Relaxed structures from a DFT study of Co on Ga's site in InGaZnO4 (P2/m)

They can include metastable forms and reference structures, such as a clean host or a free molecule. Learned potentials proposed many of the starting structures, and made any amorphous part.

A periodic cell (CoGa23In24O96Zn24, charge +1, net moment 3 μB), relaxed in HSE06:
168
Lattice="-9.4983 3.2922 -8.6329 -2.0037 -9.8765 8.6329 -7.7547 6.5843 8.6329" pbc="T T T"
O -11.445 4.941 -5.457
O -8.605 3.292 -5.343
In -10.484 -0.023 -4.33
In -7.62 1.645 -4.33
In -10.486 3.313 -4.337
O -12.384 3.26 -3.37
O -6.648 -0.001 -3.314
O -9.548 -1.652 -3.196
O -9.579 1.646 -3.24
Zn -12.443 0.01 -1.354
Zn -12.441 3.283 -1.357
Zn -6.705 0.005 -1.324
Ga -9.563 1.648 -1.268
Zn -6.696 3.295 -1.334
Ga -9.553 4.937 -1.254
Zn -12.44 6.575 -1.327
Ga -9.556 -1.642 -1.244
Ga -3.804 1.652 -1.238
Ga -15.298 8.225 -1.24
O -10.469 0.006 -1.076
O -10.467 3.292 -1.074
O -10.464 -3.291 -1.047
O -4.714 -0.002 -1.012
O -13.459 1.648 -0.956
O -7.726 1.652 -0.96
O -13.454 4.923 -0.95
O -7.714 -1.643 -0.932
O -9.546 -4.93 0.927
O -9.552 -1.633 0.918
O -3.755 -1.64 0.94
O -9.549 1.647 0.919
O -3.802 1.661 0.925
O -15.28 4.927 0.935
O -9.547 4.929 0.93
O -15.285 8.226 0.932
O -12.547 -3.281 1.031
O -6.796 -3.284 1.04
O -12.541 0.006 1.039
O -6.8 0.01 1.034
O -12.539 3.286 1.045
O -6.796 3.289 1.035
O -12.541 6.573 1.042
O -1.065 -0.02 1.069
Ga -7.701 -4.937 1.24
Ga -13.452 -1.633 1.247
Ga -7.71 -1.638 1.241
Co -1.915 -1.647 1.184
Ga -7.713 1.652 1.245
Zn -10.539 -6.587 1.31
Zn -10.564 -3.281 1.32
Zn -4.818 -3.305 1.314
Zn -10.568 0.008 1.329
Zn -4.823 0.022 1.313
Ga -13.448 1.646 1.254
Zn -10.566 3.287 1.323
Ga -13.44 4.927 1.255
Zn -16.284 6.577 1.316
O -1.969 -1.646 3.025
O -7.703 -4.938 3.184
O -13.452 -1.643 3.191
O -7.709 -1.637 3.186
O -13.447 1.647 3.202
O -7.712 1.656 3.194
O -13.435 4.934 3.208
O -7.7 4.936 3.188
O -13.446 8.225 3.192
O -10.607 -3.286 3.305
O -4.861 -3.295 3.294
O -10.608 0.008 3.318
O -4.866 0.009 3.294
O -16.35 3.285 3.321
O -10.608 3.292 3.319
O -4.855 3.297 3.308
O -16.353 6.576 3.298
O -10.607 6.583 3.315
In -6.754 -6.583 4.317
In -9.627 -4.932 4.304
In -3.881 -4.939 4.311
In -12.502 -3.282 4.315
In -6.763 -3.29 4.309
In -15.377 -1.648 4.32
In -9.632 -1.641 4.318
In -3.911 -1.645 4.28
In -12.504 0.002 4.325
In -6.765 0.005 4.316
In -15.375 1.641 4.325
In -9.632 1.648 4.322
In -3.881 1.647 4.304
In -12.498 3.289 4.332
In -6.752 3.294 4.312
In -15.371 4.929 4.322
In -9.623 4.938 4.288
In -12.498 6.584 4.327
O -8.66 -6.584 5.307
O -2.903 -6.584 5.322
O -14.403 -3.304 5.313
O -8.657 -3.289 5.316
O -2.886 -3.258 5.266
O -14.402 -0.005 5.328
O -8.659 0.01 5.33
O -14.393 3.289 5.335
O -8.658 3.309 5.335
O -11.553 -4.936 5.429
O -5.803 -4.932 5.431
O -11.556 -1.644 5.444
O -5.81 -1.642 5.427
O -5.806 1.648 5.438
O -5.8 -8.237 5.454
O -17.309 1.633 5.452
O -11.549 1.653 5.465
O -11.516 4.939 5.487
Zn -2.945 -6.577 7.313
Zn -8.695 -3.29 7.305
Zn -14.444 -0.005 7.316
Zn -8.692 -0.004 7.318
Zn -14.454 3.293 7.32
Zn -8.672 3.269 7.293
Zn -8.676 6.603 7.291
Ga -5.804 -4.931 7.381
Ga -11.554 -1.65 7.39
Ga -5.802 -1.647 7.381
Ga -17.306 1.649 7.395
Ga -11.554 1.642 7.405
Ga -5.795 1.634 7.385
Ga -11.571 4.94 7.41
O -6.716 -6.578 7.578
O -12.465 -3.296 7.586
O -6.716 -3.288 7.58
O -18.223 -0.005 7.619
O -12.462 -0.003 7.597
O -6.713 -0.003 7.588
O -12.463 3.297 7.631
O -6.716 3.282 7.618
O -3.957 -8.245 7.728
O -9.717 -4.936 7.7
O -3.959 -4.925 7.677
O -15.462 -1.655 7.703
O -9.713 -1.645 7.708
O -15.465 1.642 7.71
O -9.704 1.661 7.739
O -9.695 4.935 7.854
O -5.79 -4.934 9.55
O -11.545 -1.655 9.568
O -5.786 -1.65 9.559
O -11.552 1.636 9.569
O -8.791 -3.297 9.679
O -14.547 -0.003 9.675
O -8.79 -0.008 9.684
O -8.814 3.313 9.71
Ga -3.972 -8.205 9.877
Ga -9.707 -4.94 9.865
Ga -15.445 -1.654 9.878
Ga -9.703 -1.656 9.879
Ga -9.718 1.621 9.886
Zn -6.825 -6.566 9.952
Zn -12.565 -3.3 9.952
Zn -6.811 -3.291 9.957
Zn -12.572 -0.016 9.958
Zn -6.806 -0.01 9.963
O -9.707 -1.655 11.832
O -9.7 1.641 11.82
O -6.854 -3.296 11.948
O -12.609 -0.004 11.947
In -8.753 -3.298 12.946
In -11.632 -1.647 12.949
In -8.752 -0.013 12.958
O -10.662 -3.308 13.965
O -7.816 -4.943 14.085

A periodic cell (CoGa23In24O96Zn24, net moment 4 μB), relaxed in HSE06:
168
Lattice="-9.4983 3.2922 -8.6329 -2.0037 -9.8765 8.6329 -7.7547 6.5843 8.6329" pbc="T T T"
O -11.451 4.946 -5.438
O -8.602 3.294 -5.326
In -10.501 0.002 -4.317
In -7.626 1.646 -4.319
In -10.501 3.29 -4.317
O -6.651 0 -3.313
O -12.402 3.296 -3.311
O -9.553 -1.645 -3.191
O -9.545 1.646 -3.188
Zn -12.443 0.002 -1.325
Zn -6.689 0 -1.323
Zn -12.444 3.292 -1.324
Zn -6.691 3.292 -1.326
Zn -12.446 6.584 -1.321
Ga -9.552 -1.645 -1.245
Ga -9.551 1.646 -1.244
Ga -3.801 1.649 -1.246
Ga -9.553 4.937 -1.246
Ga -15.31 8.23 -1.244
O -10.464 -3.291 -1.045
O -10.463 0.001 -1.042
O -4.71 0.006 -1.048
O -10.463 3.291 -1.043
O -7.71 -1.646 -0.931
O -13.463 1.647 -0.93
O -7.708 1.646 -0.927
O -13.465 4.938 -0.93
O -9.543 -4.935 0.929
O -9.541 -1.646 0.928
O -3.779 -1.645 0.89
O -9.541 1.646 0.93
O -3.796 1.652 0.93
O -15.294 4.934 0.932
O -9.544 4.938 0.929
O -15.299 8.229 0.932
O -12.543 -3.284 1.043
O -6.787 -3.292 1.041
O -12.543 0.003 1.044
O -6.786 -0.002 1.041
O -12.543 3.293 1.043
O -6.791 3.293 1.043
O -12.545 6.584 1.041
O -1.052 0.016 1.062
Ga -7.699 -4.936 1.242
Ga -13.454 -1.64 1.246
Ga -7.698 -1.646 1.241
Co -1.895 -1.646 1.218
Ga -13.453 1.648 1.246
Ga -7.698 1.644 1.239
Ga -13.453 4.937 1.248
Zn -10.56 -6.58 1.32
Zn -10.563 -3.289 1.324
Zn -4.8 -3.285 1.317
Zn -10.561 0 1.32
Zn -4.801 -0.007 1.318
Zn -10.562 3.291 1.322
Zn -16.312 6.579 1.321
O -7.701 -4.937 3.188
O -13.454 -1.644 3.192
O -7.701 -1.646 3.188
O -1.944 -1.646 3.204
O -13.452 1.648 3.193
O -7.699 1.643 3.186
O -13.451 4.938 3.194
O -7.703 4.938 3.188
O -13.453 8.229 3.191
O -10.606 -3.292 3.312
O -4.85 -3.29 3.304
O -10.605 -0.002 3.309
O -4.851 0.001 3.306
O -16.358 3.291 3.315
O -10.607 3.292 3.311
O -4.853 3.295 3.313
O -16.357 6.583 3.308
O -10.609 6.583 3.312
In -6.754 -6.584 4.314
In -9.629 -4.938 4.314
In -3.879 -4.938 4.315
In -12.505 -3.291 4.32
In -6.75 -3.291 4.311
In -15.381 -1.645 4.32
In -9.628 -1.647 4.315
In -3.869 -1.645 4.306
In -12.505 0 4.315
In -6.75 -0.001 4.312
In -15.38 1.646 4.318
In -9.628 1.643 4.308
In -3.878 1.647 4.318
In -12.503 3.293 4.325
In -6.753 3.291 4.309
In -15.381 4.938 4.317
In -9.632 4.937 4.316
In -12.504 6.582 4.325
O -8.654 -6.584 5.318
O -2.905 -6.587 5.321
O -14.406 -3.29 5.324
O -8.651 -3.293 5.317
O -2.903 -3.296 5.321
O -14.404 0.001 5.323
O -8.651 0 5.318
O -14.405 3.292 5.322
O -8.652 3.288 5.311
O -5.803 -8.228 5.44
O -11.556 -4.94 5.441
O -5.805 -4.936 5.438
O -11.556 -1.646 5.441
O -5.801 -1.646 5.436
O -17.309 1.642 5.444
O -11.552 1.642 5.441
O -5.807 1.647 5.44
O -11.552 4.937 5.452
Zn -2.946 -6.583 7.31
Zn -8.695 -3.293 7.306
Zn -14.448 -0.001 7.311
Zn -8.696 -0.002 7.307
Zn -14.444 3.292 7.311
Zn -8.695 3.285 7.291
Zn -8.696 6.59 7.292
Ga -5.805 -4.936 7.385
Ga -11.557 -1.648 7.387
Ga -5.804 -1.646 7.382
Ga -17.309 1.647 7.39
Ga -11.555 1.643 7.387
Ga -5.807 1.644 7.387
Ga -11.547 4.938 7.411
O -6.714 -6.581 7.586
O -12.468 -3.293 7.588
O -6.715 -3.29 7.587
O -18.224 0.001 7.599
O -12.467 -0.003 7.589
O -6.716 -0.002 7.588
O -12.465 3.286 7.586
O -6.721 3.289 7.598
O -3.962 -8.232 7.707
O -9.715 -4.938 7.701
O -3.965 -4.936 7.702
O -15.472 -1.646 7.704
O -9.715 -1.648 7.701
O -15.467 1.646 7.704
O -9.712 1.646 7.706
O -9.692 4.937 7.691
O -5.797 -4.936 9.562
O -11.548 -1.649 9.563
O -5.796 -1.646 9.565
O -11.55 1.641 9.563
O -8.794 -3.294 9.676
O -14.549 -0.002 9.674
O -8.795 -0.007 9.675
O -8.807 3.276 9.695
Ga -3.963 -8.213 9.886
Ga -9.706 -4.939 9.875
Ga -9.706 -1.651 9.876
Ga -15.459 -1.647 9.878
Ga -9.714 1.629 9.886
Zn -6.817 -6.58 9.956
Zn -12.569 -3.294 9.956
Zn -6.815 -3.291 9.956
Zn -12.57 -0.003 9.954
Zn -6.816 -0.003 9.958
O -9.705 -1.646 11.822
O -9.707 1.639 11.828
O -6.857 -3.292 11.946
O -12.61 0.001 11.942
In -8.757 -3.293 12.944
In -11.634 -1.645 12.943
In -8.758 -0.002 12.955
O -10.656 -3.291 13.945
O -7.815 -4.939 14.077

A periodic cell (CoGa23In24O96Zn24, charge -1, net moment 3 μB), relaxed in HSE06:
168
Lattice="-9.4983 3.2922 -8.6329 -2.0037 -9.8765 8.6329 -7.7547 6.5843 8.6329" pbc="T T T"
O -11.45 4.945 -5.438
O -8.599 3.292 -5.316
In -10.506 0.007 -4.314
In -7.629 1.646 -4.32
In -10.505 3.286 -4.312
O -6.663 0.001 -3.315
O -12.409 3.31 -3.295
O -9.556 -1.642 -3.19
O -9.535 1.646 -3.171
Zn -12.443 0.005 -1.318
Zn -6.693 0.006 -1.325
Ga -3.814 1.66 -1.257
Zn -12.439 3.297 -1.316
Zn -6.698 3.294 -1.326
Zn -12.44 6.583 -1.326
Ga -9.551 -1.645 -1.246
Ga -9.55 1.65 -1.237
Ga -9.553 4.935 -1.242
Ga -15.298 8.23 -1.245
O -4.73 0.035 -1.083
O -10.462 -3.29 -1.043
O -10.461 0.002 -1.031
O -10.462 3.293 -1.039
O -7.709 -1.645 -0.93
O -13.464 1.651 -0.923
O -7.71 1.651 -0.915
O -13.456 4.941 -0.925
O -3.892 -1.649 0.832
O -9.534 -4.934 0.926
O -9.539 -1.648 0.932
O -9.546 1.654 0.939
O -3.788 1.653 0.934
O -15.285 4.931 0.927
O -9.543 4.939 0.934
O -15.296 8.23 0.929
O -12.541 -3.268 1.042
O -6.795 -3.299 1.042
O -12.542 0.007 1.047
O -0.984 0.106 0.959
O -12.535 3.294 1.047
O -12.535 6.584 1.049
O -6.799 0.004 1.052
O -6.797 3.297 1.057
Ga -7.699 -4.94 1.241
Ga -13.458 -1.636 1.239
Ga -7.694 -1.649 1.239
Ga -13.455 1.653 1.244
Ga -13.449 4.94 1.248
Zn -10.571 -6.579 1.322
Zn -10.563 -3.296 1.316
Zn -4.803 -3.291 1.314
Co -1.941 -1.648 1.251
Zn -10.558 0 1.321
Zn -4.804 -0.006 1.313
Ga -7.703 1.648 1.253
Zn -16.323 6.577 1.319
Zn -10.558 3.298 1.356
O -7.701 -4.939 3.189
O -7.697 -1.654 3.186
O -13.457 -1.643 3.188
O -7.703 1.645 3.198
O -13.458 1.651 3.186
O -13.457 4.938 3.19
O -7.715 4.937 3.219
O -13.456 8.226 3.189
O -10.605 -3.296 3.308
O -4.85 -3.292 3.309
O -1.944 -1.645 3.27
O -10.6 -0.002 3.308
O -4.848 -0.004 3.308
O -16.363 3.297 3.302
O -10.599 3.3 3.339
O -4.862 3.292 3.314
O -16.359 6.587 3.312
O -10.6 6.573 3.34
In -6.756 -6.585 4.302
In -9.631 -4.942 4.315
In -3.876 -4.938 4.306
In -12.507 -3.296 4.314
In -6.748 -3.293 4.311
In -9.627 -1.652 4.307
In -15.385 -1.645 4.309
In -3.861 -1.646 4.318
In -12.507 -0.003 4.302
In -6.746 -0.005 4.305
In -15.386 1.649 4.308
In -9.628 1.643 4.337
In -3.877 1.646 4.31
In -12.509 3.295 4.332
In -6.759 3.289 4.339
In -15.386 4.942 4.307
In -12.509 6.581 4.332
In -9.638 4.936 4.41
O -8.651 -6.585 5.319
O -2.899 -6.574 5.317
O -14.406 -3.286 5.318
O -8.65 -3.297 5.315
O -2.911 -3.309 5.338
O -14.407 0.001 5.312
O -8.644 -0.02 5.311
O -14.422 3.293 5.311
O -5.82 -8.214 5.426
O -11.557 -4.94 5.441
O -5.808 -4.939 5.439
O -11.557 -1.651 5.434
O -5.799 -1.65 5.441
O -11.571 1.625 5.422
O -5.798 1.633 5.438
O -17.305 1.66 5.436
O -8.646 3.269 5.35
O -11.595 4.937 5.453
Zn -2.946 -6.57 7.304
Zn -8.701 -3.304 7.305
Zn -14.449 -0.004 7.3
Zn -8.698 -0.021 7.3
Zn -14.447 3.288 7.303
Ga -5.811 -4.934 7.382
Ga -11.559 -1.658 7.383
Ga -5.806 -1.645 7.384
Ga -17.305 1.645 7.385
Ga -11.567 1.628 7.373
Ga -5.8 1.646 7.386
Zn -8.707 3.281 7.387
Ga -11.571 4.936 7.447
Zn -8.708 6.592 7.389
O -12.483 3.254 7.543
O -6.728 -6.57 7.594
O -12.468 -3.299 7.582
O -6.721 -3.289 7.588
O -18.192 0 7.559
O -12.475 -0.02 7.587
O -6.715 -0.001 7.588
O -6.689 3.291 7.56
O -9.726 4.937 7.607
O -3.988 -8.185 7.658
O -9.718 -4.943 7.698
O -3.973 -4.926 7.709
O -9.721 -1.666 7.696
O -15.458 -1.649 7.707
O -15.463 1.642 7.695
O -9.738 1.596 7.652
O -5.803 -4.933 9.57
O -11.551 -1.659 9.566
O -5.799 -1.647 9.563
O -11.542 1.636 9.561
O -8.739 3.183 9.586
O -8.802 -3.304 9.683
O -14.546 -0.002 9.682
O -8.8 -0.03 9.672
Ga -3.944 -8.215 9.872
Ga -9.713 -4.943 9.913
Ga -9.713 -1.661 9.888
Ga -15.46 -1.648 9.877
Zn -6.821 0.004 9.945
Ga -9.695 1.628 9.87
Zn -6.816 -6.587 9.957
Zn -12.565 -3.299 9.99
Zn -6.822 -3.29 9.959
Zn -12.562 -0.003 9.953
O -9.711 -1.652 11.831
O -9.706 1.643 11.823
O -6.869 -3.288 11.946
O -12.605 -0.004 11.942
In -8.761 0.004 12.942
In -8.766 -3.291 12.974
In -11.635 -1.649 12.973
O -10.651 -3.275 13.986
O -7.797 -4.938 14.07

A periodic cell (CoGa23In24O96Zn24, charge +1, net moment 3 μB), relaxed in DD-r2SCAN (24.7% exact exchange):
168
Lattice="-9.4467 3.2725 -8.5453 -1.9887 -9.8174 8.5453 -7.7065 6.545 8.5453" pbc="T T T"
O -11.382 4.911 -5.397
O -8.557 3.272 -5.286
In -10.425 -0.023 -4.278
In -7.578 1.635 -4.281
In -10.427 3.294 -4.284
O -6.61 -0.001 -3.273
O -12.315 3.242 -3.323
O -9.494 -1.643 -3.156
O -9.525 1.637 -3.196
Zn -12.37 0.009 -1.324
Zn -6.663 0.004 -1.3
Zn -12.368 3.264 -1.327
Zn -6.655 3.275 -1.308
Zn -12.368 6.538 -1.301
Ga -9.503 -1.634 -1.221
Ga -9.509 1.638 -1.243
Ga -3.784 1.642 -1.217
Ga -9.5 4.909 -1.23
Ga -15.214 8.177 -1.22
O -10.408 0.004 -1.056
O -10.407 3.273 -1.053
O -10.404 -3.272 -1.03
O -4.686 -0.003 -0.998
O -7.67 -1.634 -0.92
O -13.384 1.638 -0.941
O -7.681 1.641 -0.945
O -13.38 4.896 -0.937
O -9.489 -4.901 0.923
O -9.493 -1.625 0.913
O -3.735 -1.63 0.938
O -9.492 1.636 0.912
O -3.778 1.649 0.921
O -15.192 4.899 0.929
O -9.49 4.901 0.924
O -15.197 8.177 0.927
O -12.474 -3.263 1.021
O -6.755 -3.265 1.03
O -12.469 0.006 1.026
O -6.759 0.009 1.024
O -12.467 3.267 1.031
O -6.756 3.269 1.023
O -12.47 6.536 1.029
O -1.058 -0.018 1.061
Ga -7.654 -4.907 1.226
Ga -13.372 -1.624 1.23
Ga -7.662 -1.629 1.226
Co -1.9 -1.636 1.17
Ga -13.369 1.636 1.235
Ga -7.665 1.641 1.227
Ga -13.362 4.899 1.237
Zn -10.48 -6.546 1.295
Zn -10.504 -3.262 1.302
Zn -4.791 -3.283 1.299
Zn -10.508 0.007 1.308
Zn -4.795 0.019 1.298
Zn -10.506 3.267 1.3
Zn -16.193 6.538 1.3
O -1.95 -1.637 3.013
O -7.656 -4.908 3.154
O -13.373 -1.632 3.158
O -7.662 -1.628 3.155
O -13.368 1.638 3.167
O -7.665 1.645 3.16
O -13.357 4.905 3.172
O -7.653 4.907 3.152
O -13.367 8.177 3.16
O -10.545 -3.267 3.273
O -4.831 -3.274 3.264
O -10.546 0.007 3.282
O -4.836 0.008 3.264
O -16.255 3.266 3.286
O -10.546 3.271 3.279
O -4.825 3.277 3.275
O -16.258 6.537 3.267
O -10.545 6.546 3.277
In -3.888 -1.635 4.249
In -9.566 4.909 4.239
In -6.713 -6.544 4.278
In -9.569 -4.902 4.266
In -3.857 -4.909 4.273
In -12.428 -3.262 4.276
In -6.722 -3.271 4.27
In -15.287 -1.637 4.28
In -9.575 -1.631 4.278
In -12.43 0.003 4.283
In -6.725 0.006 4.276
In -15.285 1.631 4.283
In -9.575 1.639 4.277
In -3.857 1.638 4.267
In -12.424 3.27 4.287
In -6.712 3.274 4.27
In -15.28 4.9 4.28
In -12.425 6.545 4.283
O -2.868 -3.239 5.225
O -8.608 -6.544 5.262
O -2.885 -6.546 5.275
O -14.318 -3.282 5.268
O -8.605 -3.268 5.269
O -14.317 -0.004 5.28
O -8.608 0.011 5.282
O -14.308 3.27 5.285
O -8.607 3.29 5.283
O -5.765 -8.188 5.403
O -11.485 -4.904 5.383
O -5.769 -4.903 5.384
O -11.488 -1.633 5.395
O -5.777 -1.632 5.381
O -17.208 1.622 5.401
O -11.481 1.644 5.412
O -5.772 1.639 5.39
O -11.448 4.909 5.431
Zn -8.64 -3.27 7.243
Zn -8.619 3.249 7.226
Zn -8.622 6.565 7.223
Zn -2.924 -6.54 7.25
Ga -5.769 -4.902 7.317
Ga -11.487 -1.638 7.324
Ga -5.77 -1.637 7.318
Zn -14.356 -0.004 7.252
Zn -8.639 -0.002 7.254
Ga -17.205 1.639 7.328
Ga -11.487 1.633 7.336
Ga -5.763 1.626 7.321
Zn -14.365 3.272 7.256
Ga -11.504 4.911 7.337
O -6.673 -6.54 7.509
O -12.39 -3.274 7.517
O -6.675 -3.269 7.512
O -18.116 -0.004 7.548
O -12.387 0 7.526
O -6.673 -0.001 7.519
O -6.677 3.265 7.546
O -9.659 -4.906 7.625
O -3.934 -4.897 7.604
O -15.374 -1.643 7.627
O -9.656 -1.634 7.632
O -15.374 1.633 7.633
O -12.387 3.278 7.555
O -3.933 -8.197 7.651
O -9.648 1.652 7.661
O -9.639 4.907 7.766
O -5.752 -4.905 9.458
O -11.474 -1.642 9.474
O -5.749 -1.639 9.465
O -11.481 1.628 9.477
O -8.737 -3.276 9.579
O -14.46 -0.002 9.576
O -8.737 -0.006 9.585
O -8.759 3.291 9.612
Ga -3.944 -8.156 9.776
Zn -6.782 -6.528 9.847
Ga -9.644 -4.91 9.76
Zn -12.492 -3.278 9.843
Zn -6.77 -3.272 9.85
Ga -15.352 -1.642 9.775
Ga -9.642 -1.645 9.775
Ga -9.657 1.613 9.785
Zn -12.498 -0.013 9.852
Zn -6.766 -0.009 9.856
O -9.645 -1.644 11.71
O -9.639 1.632 11.703
O -6.809 -3.276 11.825
O -12.532 -0.002 11.826
In -8.698 -3.278 12.814
In -11.56 -1.637 12.817
In -8.698 -0.012 12.83
O -10.596 -3.289 13.825
O -7.767 -4.912 13.947

A periodic cell (CoGa23In24O96Zn24, net moment 4 μB), relaxed in DD-r2SCAN (24.7% exact exchange):
168
Lattice="-9.4467 3.2725 -8.5453 -1.9887 -9.8174 8.5453 -7.7065 6.545 8.5453" pbc="T T T"
O -11.386 4.916 -5.384
O -8.554 3.274 -5.273
In -10.442 0.002 -4.272
In -7.583 1.636 -4.274
In -10.442 3.271 -4.272
O -6.614 0 -3.274
O -12.331 3.276 -3.273
O -9.5 -1.635 -3.154
O -9.491 1.636 -3.152
Zn -12.37 0.002 -1.302
Zn -6.649 0 -1.3
Zn -12.37 3.273 -1.301
Zn -6.651 3.273 -1.303
Zn -12.373 6.545 -1.298
Ga -9.499 -1.635 -1.225
Ga -9.497 1.636 -1.224
Ga -3.782 1.639 -1.226
Ga -9.501 4.908 -1.226
Ga -15.223 8.18 -1.224
O -10.403 -3.271 -1.029
O -10.402 0.001 -1.027
O -4.683 0.006 -1.034
O -10.402 3.271 -1.028
O -7.667 -1.636 -0.921
O -13.386 1.637 -0.919
O -7.665 1.636 -0.917
O -13.388 4.908 -0.92
O -9.485 -4.905 0.922
O -9.484 -1.636 0.921
O -3.759 -1.636 0.886
O -9.484 1.636 0.923
O -3.773 1.642 0.923
O -15.204 4.904 0.925
O -9.487 4.909 0.921
O -15.209 8.18 0.925
O -12.47 -3.264 1.03
O -6.747 -3.272 1.028
O -12.469 0.003 1.031
O -6.746 -0.002 1.028
O -1.043 0.02 1.046
O -12.469 3.273 1.03
O -6.752 3.273 1.03
O -12.472 6.545 1.028
Ga -7.652 -4.907 1.225
Ga -13.374 -1.63 1.228
Ga -7.651 -1.636 1.224
Co -1.881 -1.636 1.198
Ga -13.373 1.638 1.228
Ga -7.651 1.634 1.223
Ga -13.372 4.907 1.23
Zn -10.499 -6.54 1.301
Zn -10.503 -3.269 1.303
Zn -4.775 -3.266 1.297
Zn -10.501 0 1.299
Zn -4.775 -0.007 1.299
Zn -10.502 3.272 1.302
Zn -16.218 6.539 1.302
O -7.655 -4.908 3.154
O -13.375 -1.634 3.158
O -7.654 -1.636 3.154
O -1.929 -1.636 3.17
O -13.372 1.638 3.159
O -7.653 1.634 3.153
O -13.371 4.909 3.16
O -7.657 4.908 3.154
O -13.373 8.18 3.157
O -10.543 -3.272 3.276
O -4.821 -3.271 3.27
O -10.542 -0.003 3.273
O -4.821 0.001 3.271
O -16.262 3.271 3.278
O -10.544 3.272 3.276
O -4.824 3.275 3.277
O -16.261 6.543 3.273
O -10.546 6.544 3.276
In -6.713 -6.545 4.272
In -9.571 -4.908 4.272
In -3.854 -4.909 4.273
In -12.431 -3.271 4.278
In -6.71 -3.271 4.269
In -15.29 -1.635 4.277
In -9.57 -1.637 4.272
In -3.845 -1.636 4.263
In -12.43 0 4.273
In -6.71 -0.001 4.27
In -15.289 1.636 4.275
In -9.571 1.633 4.266
In -3.854 1.637 4.276
In -12.429 3.273 4.282
In -6.713 3.272 4.267
In -15.29 4.908 4.274
In -9.574 4.908 4.273
In -12.43 6.543 4.282
O -8.601 -6.545 5.269
O -2.886 -6.548 5.272
O -14.32 -3.27 5.275
O -8.599 -3.273 5.269
O -2.884 -3.276 5.272
O -14.319 0 5.273
O -8.599 0 5.269
O -14.32 3.272 5.273
O -8.6 3.268 5.263
O -5.768 -8.178 5.389
O -11.487 -4.91 5.39
O -5.77 -4.907 5.388
O -11.487 -1.636 5.39
O -5.766 -1.636 5.386
O -17.207 1.633 5.393
O -11.484 1.632 5.39
O -5.772 1.637 5.39
O -11.483 4.908 5.4
Zn -2.924 -6.543 7.245
Zn -8.64 -3.274 7.242
Zn -14.36 -0.001 7.246
Zn -8.641 -0.003 7.242
Zn -14.356 3.272 7.246
Zn -8.64 3.264 7.228
Zn -8.641 6.553 7.229
Ga -5.771 -4.906 7.318
Ga -11.489 -1.638 7.319
Ga -5.769 -1.636 7.315
Ga -17.207 1.637 7.322
Ga -11.488 1.633 7.319
Ga -5.772 1.634 7.32
Ga -11.48 4.908 7.341
O -6.673 -6.542 7.514
O -12.393 -3.274 7.516
O -6.673 -3.271 7.515
O -18.114 0.001 7.527
O -12.392 -0.003 7.517
O -6.674 -0.002 7.516
O -12.389 3.266 7.513
O -6.678 3.269 7.526
O -3.939 -8.181 7.629
O -9.657 -4.909 7.624
O -3.94 -4.906 7.624
O -15.381 -1.636 7.626
O -9.658 -1.639 7.624
O -15.375 1.636 7.626
O -9.656 1.635 7.628
O -9.635 4.908 7.614
O -5.758 -4.907 9.467
O -11.476 -1.639 9.468
O -5.757 -1.637 9.469
O -11.478 1.631 9.468
O -8.74 -3.275 9.575
O -14.462 -0.002 9.574
O -8.741 -0.008 9.574
O -8.75 3.253 9.591
Ga -3.935 -8.163 9.78
Zn -6.776 -6.541 9.848
Ga -9.645 -4.91 9.77
Zn -12.494 -3.274 9.848
Zn -6.773 -3.271 9.848
Ga -15.364 -1.637 9.773
Ga -9.644 -1.642 9.771
Zn -12.495 -0.003 9.846
Ga -9.652 1.618 9.78
Zn -6.774 -0.003 9.85
O -9.644 -1.636 11.701
O -9.645 1.629 11.706
O -6.813 -3.273 11.822
O -12.532 0.001 11.819
In -8.702 -3.273 12.814
In -11.562 -1.635 12.813
In -8.702 -0.002 12.825
O -10.589 -3.271 13.809
O -7.765 -4.909 13.938
